Relaxed structures from a DFT study of interstitial H in amorphous InGaZnO4 of low density (5.53 g/cm³)

They can include metastable forms and reference structures, such as a clean host or a free molecule. Learned potentials proposed many of the starting structures, and made any amorphous part.

A periodic cell (24 Ga, 1 H, 24 In, 96 O and 24 Zn atoms, charge +1), relaxed in r2SCAN:
169
Lattice="13.2654 0 0 0 13.2654 0 0 0 13.2654" pbc="T T T"
In 7.627 1.787 0.116
O 2.877 5.583 0.062
O 11.402 3.07 0.165
Ga 2.8 1.688 0.263
Zn 13.145 2.238 0.732
O 5.642 3.937 0.739
Zn 10.444 9.56 0.678
O 6.746 8.724 0.852
O 3.679 8.561 1.003
O 6.308 0.44 1.078
O 8.765 10.764 1.051
O 7.857 5.814 1.15
Zn 9.903 5.971 1.226
O 4.188 11.968 1.249
O 1.907 0.393 1.306
In 10.066 12.441 1.316
Zn 3.864 4.584 1.434
In 5.095 9.995 1.414
Ga 2.343 11.834 1.404
O 3.202 2.801 1.65
O 8.222 2.822 1.844
Zn 10.258 3.056 1.85
Ga 7.1 4.281 1.802
O 9.424 7.808 1.813
O 12.16 12.519 1.791
Ga 7.573 7.492 1.884
O 11.269 9.805 2.383
Ga 5.423 13.015 2.523
O 10.256 1.262 2.57
O 10.679 4.8 2.551
Zn 3.353 7.682 2.629
O 0.148 2.163 2.66
O 4.111 5.904 2.811
O 1.45 11.036 2.773
Zn 8.067 10.76 2.875
Zn 12.728 10.897 3.017
O 6.158 11.209 2.992
In 2.307 1.605 3.073
Ga 10.198 8.64 3.278
In 12.096 0.69 3.384
O 6.615 7.376 3.446
O 9.219 12.265 3.363
O 3.921 9.869 3.493
O 3.928 0.33 3.574
O 6.709 4.523 3.63
In 8.485 0.963 3.799
Ga 5.522 5.965 3.946
O 6.463 0.558 4.001
O 2.181 7.964 4.094
O 8.73 9.387 4.076
Ga 2.041 9.871 4.137
Ga 11.005 5.562 4.155
O 11.239 7.399 4.155
Zn 0.007 3.188 4.479
Ga 5.222 10.602 4.545
O 0.089 9.743 4.602
O 12.226 12.285 4.582
O 1.878 2.764 4.68
O 8.986 2.709 4.928
Ga 8.023 4.274 4.917
Zn 7.371 8.359 4.935
O 9.339 5.611 5.011
Zn 10.264 11.819 4.982
Ga 4.96 0.443 5.132
O 11.931 1.922 5.145
O 12.457 4.857 5.093
O 4.813 6.171 5.617
In 2.886 6.969 5.723
In 12.126 8.481 5.702
O 5.878 9.375 5.723
O 2.134 10.846 5.774
O 4.913 11.97 5.789
O 9.438 0.195 5.886
Ga 10.352 1.867 5.986
O 10.894 10.311 5.972
In 0.027 11.303 6.091
O 4.487 1.845 6.187
In 2.943 3.302 6.348
O 2.019 5.169 6.392
O 7.162 4.484 6.504
Ga 0.202 5.47 6.515
O 0.343 7.271 6.512
O 7.641 7.379 6.611
Ga 9.236 6.518 6.662
O 10.635 7.659 7.142
In 3.669 10.781 7.149
Zn 5.844 5.694 7.24
O 3.031 8.37 7.268
O 1.429 2.38 7.5
Zn 8.508 0.392 7.6
O 7.129 1.802 7.583
O 12.962 9.809 7.634
Ga 5.414 2.384 7.728
In 6.43 8.797 7.686
In 10.093 9.603 7.722
O 9.979 2.173 7.775
O 4.515 4.059 7.782
O 9.7 5.148 7.786
Zn 1.116 8.55 7.766
O 13.034 12.433 7.928
In 8.317 3.523 7.959
O 8.115 9.979 7.994
O 12.954 4.83 8.208
In 1.256 0.509 8.336
O 2.799 12.299 8.271
O 4.867 9.884 8.63
O 5.637 7.036 8.712
Ga 0.692 3.411 8.887
In 11.166 5.589 9.104
Ga 12.678 10.964 9.085
O 4.777 1.469 9.161
O 7.945 12.864 9.25
In 3.576 7.822 9.264
O 10.865 10.624 9.354
Zn 10.958 2.219 9.469
Zn 3.832 4.638 9.496
O 12.896 2.086 9.62
O 7.34 4.173 9.601
O 1.481 8.492 9.621
Zn 7.965 10.873 9.631
Zn 6.25 0.433 9.728
O 2.192 3.415 9.946
Ga 3.198 12.364 10.074
O 2.037 0.536 10.316
O 2.755 6.103 10.283
O 11.597 7.224 10.282
O 10.439 4.081 10.468
Zn 6.729 7.243 10.48
O 5.011 12.319 10.527
Zn 3.67 2.034 10.601
O 10.124 1.024 10.67
O 8.681 6.445 10.745
O 7.06 9.241 10.653
In 0.473 7.092 10.761
In 5.101 10.164 10.81
O 2.995 10.709 10.841
O 0.022 10.962 10.813
Ga 8.593 4.557 10.852
O 4.458 8.219 11.11
Ga 8.699 13.254 11.137
Zn 0.605 1.501 11.236
O 4.415 3.835 11.238
Zn 10.537 10.583 11.227
O 0.111 5.125 11.33
O 8.698 11.409 11.345
O 7.01 0.706 11.625
Ga 10.153 7.234 11.551
Ga 1.463 10.029 11.556
In 2.097 4.492 11.783
O 6.136 6.124 12.032
Ga 5.908 4.261 12.182
Zn 11.713 4.543 12.178
O 9.781 8.911 12.189
O 3.941 1.067 12.298
O 7.707 3.646 12.251
O 1.339 8.309 12.255
Zn 10.852 1.508 12.378
O 12.69 0.8 12.579
In 3.291 7.446 12.597
In 7.779 9.893 12.638
O 1.409 2.652 12.69
O 5.829 10.809 12.742
In 5.364 12.855 12.654
O 10.752 6.075 12.818
H 6.749 6.31 12.767
O 11.124 11.207 12.924
O 9.302 0.507 13.122
In 12.938 12.095 13.067
O 1.472 11.156 13.152

A periodic cell (24 Ga, 1 H, 24 In, 96 O and 24 Zn atoms, charge +1), relaxed in HSE06:
169
Lattice="13.2654 0 0 0 13.2654 0 0 0 13.2654" pbc="T T T"
O 2.866 5.599 0.04
In 7.63 1.779 0.112
O 11.409 3.066 0.173
Ga 2.797 1.692 0.263
Zn 13.153 2.251 0.732
O 5.633 3.975 0.739
Zn 10.445 9.57 0.668
O 6.753 8.761 0.871
O 3.683 8.562 1.011
O 8.769 10.774 1.044
O 6.287 0.453 1.065
O 7.849 5.838 1.13
Zn 9.902 5.985 1.229
O 1.924 0.399 1.322
O 4.182 11.957 1.254
In 10.055 12.441 1.326
Zn 3.849 4.601 1.425
In 5.087 10 1.41
Ga 2.34 11.839 1.415
O 3.194 2.809 1.643
O 8.229 2.857 1.788
Ga 7.105 4.3 1.779
O 9.421 7.815 1.813
O 12.134 12.524 1.8
Zn 10.251 3.057 1.858
Ga 7.573 7.506 1.876
O 11.287 9.789 2.371
Ga 5.432 13.018 2.517
O 10.241 1.267 2.61
O 10.675 4.811 2.554
Zn 3.349 7.677 2.637
O 0.149 2.14 2.665
O 4.112 5.904 2.817
O 1.458 11.027 2.78
Zn 8.07 10.755 2.874
Zn 12.735 10.887 3.028
O 6.156 11.216 2.986
In 2.321 1.619 3.067
Ga 10.211 8.638 3.268
In 12.086 0.688 3.391
O 6.623 7.37 3.438
O 9.231 12.254 3.37
O 3.925 9.872 3.494
O 3.949 0.356 3.561
O 6.733 4.536 3.615
In 8.503 0.929 3.857
Ga 5.532 5.962 3.934
O 6.481 0.556 3.998
O 2.201 7.964 4.12
O 8.743 9.38 4.064
Ga 2.051 9.867 4.149
Ga 11.021 5.572 4.152
O 11.247 7.408 4.159
Zn 0.011 3.175 4.471
Ga 5.224 10.61 4.536
O 0.098 9.741 4.62
O 12.252 12.288 4.588
O 1.885 2.743 4.682
O 8.983 2.707 4.934
Ga 8.041 4.283 4.905
Zn 7.378 8.358 4.926
O 9.365 5.605 5.024
Zn 10.29 11.824 4.992
Ga 4.971 0.456 5.118
O 11.93 1.914 5.149
O 12.468 4.85 5.079
O 4.824 6.171 5.602
In 2.902 6.947 5.729
In 12.122 8.487 5.713
O 5.903 9.4 5.711
O 2.151 10.829 5.792
O 4.91 11.983 5.77
O 9.442 0.206 5.888
Ga 10.356 1.88 5.988
O 10.903 10.317 5.989
In 0.046 11.295 6.093
O 4.486 1.839 6.184
In 2.938 3.288 6.346
O 2.015 5.155 6.365
O 7.191 4.511 6.491
Ga 0.202 5.46 6.508
O 0.305 7.255 6.522
O 7.643 7.389 6.609
Ga 9.238 6.526 6.664
O 10.612 7.693 7.121
Zn 5.853 5.706 7.226
In 3.687 10.83 7.153
O 3.037 8.302 7.291
O 1.442 2.362 7.507
Zn 8.495 0.421 7.605
O 7.133 1.832 7.553
O 12.998 9.811 7.623
Ga 5.414 2.377 7.723
In 6.412 8.804 7.666
In 10.071 9.613 7.712
O 9.976 2.191 7.771
O 4.512 4.046 7.765
O 9.707 5.173 7.802
Zn 1.119 8.516 7.765
In 8.323 3.545 7.94
O 13.058 12.422 7.923
O 8.103 9.958 8.012
O 12.952 4.805 8.198
In 1.259 0.5 8.338
O 2.816 12.323 8.274
O 4.871 9.915 8.607
O 5.647 7.057 8.708
Ga 0.692 3.393 8.879
In 11.179 5.552 9.117
Ga 12.682 10.947 9.07
O 4.795 1.478 9.168
O 7.937 12.869 9.25
In 3.556 7.776 9.273
O 10.874 10.603 9.339
Zn 10.951 2.2 9.474
Zn 3.84 4.601 9.494
O 12.89 2.084 9.618
O 7.359 4.164 9.583
O 1.465 8.432 9.621
Zn 7.937 10.874 9.634
Zn 6.24 0.421 9.752
O 2.177 3.4 9.954
Ga 3.19 12.362 10.08
O 2.026 0.524 10.309
O 2.775 6.065 10.264
O 11.582 7.196 10.28
O 10.434 4.077 10.478
Zn 6.748 7.243 10.466
O 4.997 12.307 10.538
Zn 3.67 2.023 10.608
O 10.12 1.016 10.686
O 7.03 9.253 10.674
Ga 8.585 4.548 10.849
O 8.676 6.434 10.754
In 0.434 7.111 10.788
In 5.072 10.152 10.806
O 2.973 10.713 10.844
O 0.01 10.942 10.8
O 4.4 8.229 11.11
Ga 8.698 13.245 11.134
Zn 0.609 1.506 11.236
O 4.412 3.817 11.245
Zn 10.539 10.575 11.219
O 8.7 11.405 11.337
O 0.116 5.152 11.354
Ga 10.142 7.231 11.549
O 7.016 0.682 11.639
Ga 1.444 10.051 11.576
In 2.096 4.505 11.765
O 6.145 6.124 12.016
O 7.68 3.628 12.23
Ga 5.896 4.269 12.184
Zn 11.711 4.555 12.201
O 9.77 8.909 12.18
O 3.925 1.043 12.303
O 1.316 8.328 12.261
Zn 10.858 1.491 12.396
O 12.701 0.796 12.584
In 3.256 7.471 12.611
In 7.768 9.912 12.638
O 1.418 2.661 12.687
O 5.813 10.81 12.735
In 5.355 12.848 12.658
O 10.756 6.094 12.822
H 6.753 6.304 12.752
O 11.125 11.214 12.919
O 9.303 0.506 13.143
In 12.919 12.105 13.096
O 1.448 11.177 13.164

A periodic cell (24 Ga, 24 In, 96 O and 24 Zn atoms), relaxed in r2SCAN:
168
Lattice="13.2654 0 0 0 13.2654 0 0 0 13.2654" pbc="T T T"
In 7.651 1.767 0.083
O 2.945 5.647 0.086
O 11.4 3.031 0.212
Ga 2.838 1.712 0.288
Zn 13.153 2.226 0.736
Zn 10.42 9.514 0.668
O 6.739 8.68 0.831
O 5.569 4.189 0.88
O 8.745 10.736 1.028
O 6.317 0.443 1.09
O 3.658 8.636 1.051
O 1.951 0.404 1.317
O 8.022 5.722 1.269
Zn 10.018 5.961 1.26
O 4.193 11.968 1.255
In 10.063 12.411 1.297
In 5.134 10.013 1.409
Ga 2.337 11.832 1.377
Zn 3.768 4.667 1.575
O 3.205 2.839 1.681
Ga 7.594 7.422 1.819
O 9.446 7.825 1.769
O 12.158 12.528 1.751
O 8.189 2.772 1.862
Zn 10.25 3.049 1.864
Ga 7.116 4.268 1.856
O 11.245 9.824 2.378
Ga 5.425 13.018 2.534
O 10.25 1.252 2.577
O 10.744 4.76 2.595
O 0.177 2.161 2.67
Zn 3.394 7.794 2.718
O 1.444 11.027 2.746
Zn 8.073 10.72 2.866
O 4.026 5.97 2.958
Zn 12.719 10.907 2.989
O 6.159 11.194 2.995
In 2.318 1.611 3.089
Ga 10.204 8.622 3.263
O 9.193 12.253 3.326
In 12.101 0.703 3.357
O 6.631 7.35 3.403
O 3.911 9.85 3.533
O 3.939 0.339 3.596
O 6.684 4.504 3.681
In 8.481 0.969 3.78
O 6.468 0.533 4.018
Ga 5.528 5.974 3.981
O 11.259 7.382 4.124
O 2.133 7.997 4.132
O 8.741 9.36 4.083
Ga 11.015 5.542 4.197
Ga 2.003 9.898 4.155
Zn 0.029 3.197 4.508
O 12.211 12.294 4.537
O 0.056 9.757 4.595
Ga 5.232 10.591 4.557
O 1.915 2.812 4.672
O 9.001 2.71 4.922
Ga 8.024 4.268 4.949
Zn 7.397 8.291 4.926
Zn 10.248 11.826 4.937
O 9.324 5.624 5.007
O 11.947 1.917 5.136
O 12.469 4.854 5.142
Ga 4.97 0.443 5.16
O 4.845 6.21 5.663
In 2.892 6.968 5.717
In 12.107 8.477 5.691
O 5.924 9.354 5.693
O 2.083 10.928 5.749
O 4.901 11.955 5.8
O 9.434 0.19 5.851
Ga 10.364 1.853 5.971
O 10.898 10.359 5.964
In 13.23 11.32 6.08
O 4.541 1.863 6.21
In 2.974 3.321 6.359
O 2.023 5.19 6.412
O 7.181 4.436 6.543
O 0.305 7.272 6.543
Ga 0.192 5.467 6.59
O 7.621 7.328 6.636
Ga 9.242 6.488 6.692
O 10.581 7.713 7.069
In 3.602 10.787 7.138
O 2.971 8.445 7.216
Zn 5.879 5.669 7.283
O 1.475 2.387 7.482
Zn 8.556 0.39 7.607
O 7.173 1.795 7.636
O 12.921 9.823 7.627
O 9.806 5.084 7.722
In 6.401 8.788 7.664
In 10.061 9.625 7.687
O 10.015 2.09 7.778
Ga 5.474 2.436 7.755
O 4.515 4.079 7.796
Zn 1.061 8.562 7.775
O 13.003 12.447 7.907
In 8.406 3.505 7.998
O 8.078 9.973 7.977
O 12.972 4.825 8.27
O 2.773 12.316 8.268
In 1.215 0.533 8.373
O 4.819 9.886 8.626
O 5.511 7.086 8.669
Ga 0.703 3.394 8.875
Ga 12.632 10.993 9.061
O 4.834 1.533 9.201
In 3.514 7.894 9.221
O 7.97 12.84 9.243
In 11.065 5.468 9.29
O 10.828 10.623 9.339
O 13.044 1.899 9.519
Zn 11.071 2.108 9.462
O 7.231 4.215 9.456
Zn 3.789 4.66 9.495
O 1.485 8.601 9.633
Zn 7.948 10.865 9.613
Zn 6.301 0.47 9.73
O 2.185 3.431 9.961
Ga 3.222 12.39 10.052
O 2.708 6.16 10.203
O 2.115 0.564 10.341
O 11.741 7.225 10.26
O 10.954 3.786 10.475
O 9.249 6.165 10.519
O 5.026 12.346 10.518
O 10.24 0.847 10.642
Zn 3.68 2.06 10.616
Zn 6.221 7.396 10.579
O 6.99 9.242 10.636
In 0.545 7.061 10.715
In 5.074 10.21 10.804
O 2.999 10.738 10.838
O 0.004 11.023 10.782
Ga 7.985 4.903 10.939
O 4.427 8.217 11.145
Ga 8.752 13.193 11.135
Zn 0.661 1.506 11.247
Zn 10.526 10.523 11.214
O 4.311 3.91 11.328
O 8.689 11.343 11.337
O 0.221 5.178 11.495
Ga 1.435 10.055 11.486
O 7.058 0.632 11.621
Ga 10.362 7.187 11.585
O 6.562 5.931 11.678
In 2.149 4.498 11.835
O 7.503 3.565 12.24
Zn 11.766 4.484 12.171
O 1.298 8.361 12.24
O 9.781 8.836 12.156
O 4.02 1.133 12.339
Zn 10.871 1.541 12.323
Ga 5.769 4.381 12.333
O 12.717 0.811 12.562
In 7.773 9.835 12.616
O 1.439 2.65 12.714
In 3.187 7.546 12.672
O 5.833 10.806 12.739
In 5.384 12.861 12.656
O 10.956 6.097 12.906
O 11.12 11.152 12.911
In 12.913 12.094 13.014
O 9.333 0.496 13.104
O 1.467 11.184 13.113

A periodic cell (24 Ga, 24 In, 96 O and 24 Zn atoms), relaxed in HSE06:
168
Lattice="13.2654 0 0 0 13.2654 0 0 0 13.2654" pbc="T T T"
In 7.645 1.764 0.086
O 2.952 5.658 0.062
O 11.408 3.032 0.225
Ga 2.833 1.714 0.287
Zn 13.159 2.234 0.738
Zn 10.422 9.521 0.661
O 6.753 8.718 0.846
O 5.567 4.209 0.876
O 3.681 8.622 1.042
O 8.752 10.751 1.021
O 6.294 0.456 1.08
O 8.013 5.75 1.249
O 1.963 0.41 1.332
Zn 10.015 5.974 1.265
O 4.186 11.958 1.261
In 10.05 12.417 1.305
In 5.127 10.018 1.403
Ga 2.334 11.84 1.39
Zn 3.764 4.679 1.562
O 3.194 2.846 1.673
O 8.195 2.804 1.815
Ga 7.122 4.288 1.833
Ga 7.596 7.441 1.816
O 9.445 7.835 1.772
O 12.128 12.535 1.761
Zn 10.242 3.05 1.872
O 11.265 9.808 2.368
Ga 5.432 13.021 2.531
O 10.234 1.26 2.619
O 10.733 4.772 2.602
O 0.175 2.132 2.678
Zn 3.39 7.785 2.71
O 1.447 11.017 2.749
Zn 8.074 10.722 2.862
O 4.034 5.969 2.955
Zn 12.722 10.897 3.001
O 6.154 11.2 2.987
In 2.33 1.624 3.084
Ga 10.214 8.624 3.258
O 9.204 12.247 3.333
In 12.086 0.7 3.369
O 6.639 7.351 3.398
O 3.914 9.852 3.528
O 3.956 0.362 3.584
O 6.71 4.52 3.666
In 8.495 0.937 3.839
O 6.48 0.529 4.018
Ga 5.538 5.975 3.968
O 11.259 7.393 4.137
O 2.151 7.995 4.141
O 8.75 9.36 4.067
Ga 11.03 5.553 4.195
Ga 2.011 9.891 4.16
Zn 0.029 3.183 4.5
Ga 5.228 10.597 4.547
O 12.23 12.293 4.545
O 0.063 9.753 4.611
O 1.918 2.79 4.675
O 8.992 2.705 4.936
Ga 8.039 4.276 4.94
Zn 7.401 8.302 4.918
O 9.351 5.613 5.025
Zn 10.268 11.826 4.95
Ga 4.975 0.45 5.15
O 11.944 1.909 5.144
O 12.479 4.848 5.127
O 4.848 6.212 5.643
In 2.903 6.955 5.713
In 12.103 8.483 5.704
O 5.938 9.379 5.686
O 2.099 10.909 5.758
O 4.892 11.962 5.783
O 9.438 0.197 5.856
Ga 10.365 1.862 5.979
O 10.897 10.354 5.98
In 13.253 11.313 6.079
O 4.534 1.858 6.207
In 2.966 3.308 6.355
O 2.024 5.181 6.383
O 7.205 4.474 6.532
O 0.278 7.258 6.54
Ga 0.196 5.458 6.579
O 7.632 7.351 6.63
Ga 9.242 6.494 6.696
O 10.567 7.731 7.065
In 3.614 10.811 7.14
O 2.982 8.402 7.221
Zn 5.868 5.676 7.264
O 1.492 2.367 7.487
Zn 8.54 0.418 7.613
O 7.168 1.82 7.59
In 6.39 8.797 7.646
O 12.954 9.824 7.612
In 10.041 9.626 7.684
O 10.007 2.108 7.778
Ga 5.466 2.426 7.751
O 4.51 4.067 7.786
O 9.796 5.106 7.75
Zn 1.068 8.534 7.76
O 13.028 12.431 7.9
In 8.4 3.521 7.976
O 8.07 9.958 7.997
O 12.972 4.801 8.249
O 2.781 12.323 8.268
In 1.217 0.523 8.373
O 4.819 9.902 8.61
O 5.516 7.106 8.657
Ga 0.699 3.375 8.861
Ga 12.639 10.973 9.047
O 4.845 1.536 9.206
In 3.504 7.863 9.218
O 7.96 12.85 9.247
In 11.068 5.452 9.301
O 10.841 10.598 9.326
O 13.047 1.88 9.503
Zn 11.071 2.105 9.467
O 7.247 4.171 9.459
Zn 3.787 4.633 9.497
O 1.482 8.541 9.616
Zn 7.926 10.876 9.615
Zn 6.291 0.463 9.756
O 2.164 3.425 9.965
Ga 3.217 12.384 10.052
O 2.735 6.138 10.202
O 2.11 0.553 10.331
O 11.733 7.199 10.27
O 11.021 3.785 10.481
O 9.251 6.126 10.549
O 5.014 12.335 10.525
Zn 3.673 2.045 10.62
Zn 6.207 7.408 10.576
O 10.217 0.87 10.657
In 0.53 7.077 10.736
O 6.969 9.261 10.659
In 5.054 10.206 10.802
O 2.986 10.74 10.845
O 0.001 11.003 10.769
Ga 7.962 4.888 10.938
O 4.406 8.222 11.133
Ga 8.748 13.193 11.139
Zn 0.661 1.506 11.241
Zn 10.529 10.512 11.207
O 4.295 3.884 11.337
O 8.697 11.346 11.33
O 0.244 5.22 11.542
Ga 1.425 10.084 11.519
O 7.058 0.616 11.639
O 6.533 5.914 11.646
Ga 10.351 7.179 11.589
In 2.152 4.504 11.824
O 9.773 8.832 12.149
O 7.475 3.552 12.236
Zn 11.78 4.502 12.193
O 1.307 8.381 12.236
O 3.999 1.104 12.342
Zn 10.872 1.538 12.341
Ga 5.753 4.375 12.329
O 12.722 0.806 12.562
In 7.768 9.86 12.617
O 1.442 2.652 12.709
In 3.182 7.554 12.665
O 5.819 10.812 12.735
In 5.377 12.858 12.661
O 10.962 6.114 12.917
O 11.125 11.155 12.905
In 12.892 12.107 13.044
O 9.33 0.501 13.125
O 1.441 11.206 13.129

A periodic cell (24 Ga, 1 H, 24 In, 96 O and 24 Zn atoms, charge +1), relaxed in r2SCAN:
169
Lattice="13.2654 0 0 0 13.2654 0 0 0 13.2654" pbc="T T T"
O 2.978 5.638 0.038
In 7.654 1.736 0.133
O 11.391 3.036 0.219
Ga 2.829 1.714 0.276
Zn 13.153 2.23 0.727
Zn 10.418 9.526 0.669
O 6.724 8.668 0.794
O 5.554 4.224 0.891
O 3.64 8.66 1.037
O 8.733 10.736 1.028
O 6.305 0.429 1.086
O 8.016 5.724 1.229
O 4.184 11.969 1.242
O 1.941 0.407 1.3
Zn 10.022 5.976 1.273
In 10.057 12.404 1.305
In 5.132 10.015 1.389
Ga 2.33 11.834 1.373
Zn 3.734 4.671 1.572
O 3.2 2.84 1.668
O 12.149 12.541 1.748
Ga 7.587 7.426 1.794
O 9.436 7.83 1.768
O 8.172 2.772 1.898
Zn 10.252 3.053 1.877
Ga 7.112 4.278 1.854
O 11.225 9.843 2.384
Ga 5.407 13.006 2.528
O 10.24 1.27 2.605
O 10.719 4.768 2.607
O 0.175 2.172 2.658
Zn 3.362 7.825 2.707
O 1.43 11.044 2.745
O 3.997 5.999 2.917
Zn 8.055 10.731 2.865
Zn 12.709 10.915 2.986
O 6.14 11.186 2.988
In 2.31 1.614 3.076
In 12.104 0.71 3.348
Ga 10.185 8.636 3.265
O 9.172 12.266 3.32
O 6.623 7.362 3.377
O 3.888 9.848 3.53
O 3.918 0.327 3.584
O 6.672 4.531 3.679
In 8.462 0.983 3.787
Ga 5.496 6.002 3.935
O 6.45 0.529 4.012
O 11.233 7.389 4.126
O 2.092 8.009 4.112
O 8.724 9.374 4.083
Ga 11.006 5.55 4.205
Ga 1.984 9.913 4.152
Zn 0.03 3.217 4.487
O 12.193 12.303 4.533
O 1.917 2.836 4.649
O 0.041 9.769 4.59
Ga 5.211 10.584 4.55
Ga 7.999 4.286 4.948
Zn 7.375 8.304 4.907
Zn 10.236 11.814 4.914
O 8.961 2.711 4.99
O 9.324 5.609 5.041
Ga 4.946 0.424 5.144
O 11.962 1.927 5.121
O 12.459 4.861 5.145
O 4.791 6.224 5.609
In 2.835 6.986 5.702
In 12.106 8.478 5.679
O 5.905 9.352 5.69
O 9.431 0.181 5.848
O 2.064 10.934 5.752
O 4.887 11.946 5.797
Ga 10.389 1.82 5.954
O 10.892 10.357 5.951
In 13.21 11.328 6.076
O 4.518 1.847 6.196
In 2.964 3.332 6.34
O 2.013 5.196 6.432
O 0.312 7.28 6.536
O 7.153 4.452 6.568
Ga 0.181 5.474 6.592
O 7.586 7.32 6.612
Ga 9.226 6.521 6.695
O 10.582 7.713 7.072
In 3.587 10.778 7.133
Zn 5.825 5.732 7.189
O 2.962 8.456 7.206
O 1.476 2.388 7.47
Zn 8.554 0.358 7.591
O 7.188 1.811 7.633
O 12.897 9.828 7.63
Ga 5.466 2.419 7.701
In 6.4 8.8 7.657
In 10.084 9.636 7.689
O 10.067 2.08 7.763
O 4.538 4.084 7.776
O 9.719 5.14 7.801
Zn 1.052 8.584 7.773
In 8.475 3.469 7.854
O 12.997 12.455 7.904
O 8.093 9.955 7.976
O 12.948 4.82 8.265
O 2.772 12.313 8.269
In 1.214 0.533 8.358
O 4.813 9.878 8.627
O 5.517 7.072 8.654
Ga 0.7 3.394 8.86
Ga 12.628 11.006 9.063
O 4.911 1.597 9.225
In 3.516 7.899 9.208
O 7.963 12.827 9.226
In 11.077 5.467 9.305
O 10.821 10.65 9.342
O 13.04 1.911 9.517
Zn 11.073 2.121 9.48
Zn 3.761 4.667 9.453
O 1.49 8.613 9.626
Zn 7.968 10.848 9.61
Zn 6.28 0.396 9.705
O 7.579 3.869 9.7
O 2.19 3.43 9.939
H 7.231 3.066 10.114
Ga 3.193 12.369 10.059
O 2.691 6.16 10.165
O 2.119 0.572 10.329
O 11.748 7.233 10.252
O 10.908 3.8 10.502
O 9.248 6.195 10.55
O 5.006 12.343 10.51
O 10.212 0.874 10.646
Zn 3.674 2.054 10.599
Zn 6.237 7.403 10.569
O 6.995 9.239 10.634
In 0.558 7.061 10.694
In 5.072 10.202 10.803
O 0.004 11.033 10.782
O 2.997 10.725 10.856
O 4.438 8.197 11.135
Ga 8.738 13.202 11.137
Zn 0.656 1.504 11.238
Ga 8.14 4.922 11.179
Zn 10.529 10.549 11.217
O 4.338 3.913 11.282
O 8.681 11.356 11.334
O 0.215 5.175 11.47
Ga 1.422 10.053 11.494
O 7.054 0.674 11.607
O 6.581 5.88 11.598
Ga 10.4 7.222 11.591
In 2.147 4.496 11.808
Zn 11.782 4.483 12.184
O 1.29 8.352 12.232
O 9.794 8.856 12.155
O 4.019 1.148 12.328
Zn 10.862 1.544 12.331
O 7.499 3.564 12.322
Ga 5.734 4.404 12.351
O 12.709 0.82 12.553
In 7.773 9.845 12.612
In 5.371 12.869 12.645
O 1.435 2.657 12.698
In 3.184 7.557 12.667
O 5.834 10.818 12.725
O 10.934 6.087 12.9
O 11.116 11.166 12.916
In 12.91 12.107 13.018
O 9.33 0.491 13.114
O 1.454 11.18 13.115
